Relaxed point defects in CdS (F-43m)

Each is one defect in a periodic cell, named by the atoms that it adds and removes. Nearby atoms may have rearranged, and its site needn't be the most stable one. Unless it was free, the lattice is the bulk crystal's, which may come from another functional.

One interstitial Cu atom (Cd64CuS64, charge +1), relaxed in r2SCAN:
129
Lattice="-11.7562 0 11.7562 0 11.7562 11.7562 -11.7562 11.7562 0" pbc="T T T"
Cd -0.022 0.024 0.021
Cd -2.944 2.947 0.008
Cd -8.845 8.846 0.053
Cd -2.943 0.011 2.943
Cd -5.879 2.948 2.94
Cd -0.009 2.947 2.944
Cd -8.817 5.884 2.95
Cd -2.944 5.883 2.941
Cd -11.759 8.829 2.946
Cd -8.828 11.761 2.946
Cd -5.883 8.82 2.951
S -4.411 4.412 4.41
S -7.349 7.349 4.413
S -10.289 10.287 4.414
S -13.23 13.229 4.416
Cd -5.851 0.016 5.848
Cd -2.942 2.947 5.878
Cd -8.817 2.954 5.882
Cd -11.749 5.882 5.88
Cd -5.881 5.884 5.88
Cd -0.006 5.861 5.854
Cd -14.662 8.825 5.863
Cd -8.819 8.821 5.883
Cd -2.952 8.82 5.882
Cd -11.758 11.759 5.877
Cd -5.881 11.751 5.88
Cd -8.825 14.664 5.862
S -7.349 4.413 7.349
S -10.288 7.349 7.35
S -4.413 7.349 7.349
S -7.35 10.287 7.35
S -13.217 16.178 7.35
S -13.224 10.289 7.351
S -16.175 13.219 7.351
S -10.29 13.223 7.351
Cd -8.844 0.055 8.844
Cd -11.758 2.947 8.827
Cd -5.882 2.954 8.816
Cd -14.661 5.864 8.824
Cd -8.819 5.885 8.818
Cd -2.951 5.884 8.816
Cd -17.43 8.842 8.831
Cd -11.751 8.821 8.818
Cd -5.884 8.821 8.819
Cd -0.054 8.846 8.844
Cd -14.675 11.775 8.81
Cd -8.818 11.753 8.818
Cd -2.946 11.76 8.828
Cd -11.775 14.676 8.809
Cd -5.862 14.664 8.825
Cd -8.84 17.431 8.835
S -10.288 4.412 10.288
S -7.35 7.349 10.288
S -13.223 7.351 10.29
S -16.131 10.332 10.333
S -10.289 10.289 10.289
S -4.413 10.287 10.289
S -19.102 13.236 10.291
S -13.232 13.231 10.297
S -7.351 13.222 10.29
S -10.333 16.129 10.332
S -16.164 16.164 10.283
S -13.236 19.102 10.291
Cd -5.88 5.882 11.748
Cd -8.827 2.948 11.759
Cd -17.614 5.863 11.759
Cd -11.756 5.879 11.757
Cd -14.674 8.813 11.773
Cd -8.818 8.821 11.75
Cd -2.946 8.828 11.759
Cd -17.653 11.786 11.785
Cd -11.756 11.759 11.754
Cd -5.877 11.758 11.757
Cd -14.703 14.705 11.763
Cd -8.81 14.676 11.773
Cd -11.784 17.654 11.783
S -13.23 4.416 13.23
S -16.177 7.352 13.217
S -10.29 7.351 13.224
S -19.103 10.291 13.236
S -13.231 10.299 13.23
S -7.351 10.289 13.224
S -22.047 13.234 13.235
S -16.168 13.236 13.237
S -10.298 13.231 13.23
S -4.416 13.229 13.23
S -19.099 16.159 13.218
S -13.237 16.167 13.237
S -7.351 16.178 13.215
S -16.16 19.098 13.218
S -10.291 19.102 13.236
S -13.234 22.046 13.234
Cd -8.824 5.865 14.662
Cd -11.774 8.813 14.672
Cd -5.863 8.824 14.662
Cd -14.703 11.766 14.703
Cd -8.811 11.776 14.672
Cd -17.638 14.706 14.704
Cd -11.764 14.705 14.702
Cd -14.705 17.639 14.704
S -10.333 10.333 16.13
S -19.085 19.083 16.126
S -13.218 7.352 16.176
S -16.165 10.284 16.165
S -19.1 13.217 16.16
S -13.237 13.237 16.168
S -7.352 13.219 16.174
S -22.03 16.169 16.17
S -16.175 16.173 16.175
S -10.283 16.164 16.164
S -13.217 19.098 16.16
S -16.169 22.028 16.169
Cd -8.833 8.843 17.428
Cd -14.704 14.706 17.638
Cd -17.64 17.64 17.64
Cd -11.785 11.787 17.653
S -13.236 10.291 19.103
S -16.16 13.216 19.1
S -10.29 13.236 19.102
S -19.085 16.123 19.086
S -13.217 16.158 19.1
S -21.991 19.147 19.148
S -16.124 19.083 19.085
S -19.146 21.994 19.146
Cu -20.154 20.16 20.152
S -13.234 13.234 22.047
S -16.17 16.17 22.031
S -19.15 19.147 21.989
S -22.052 22.053 22.052
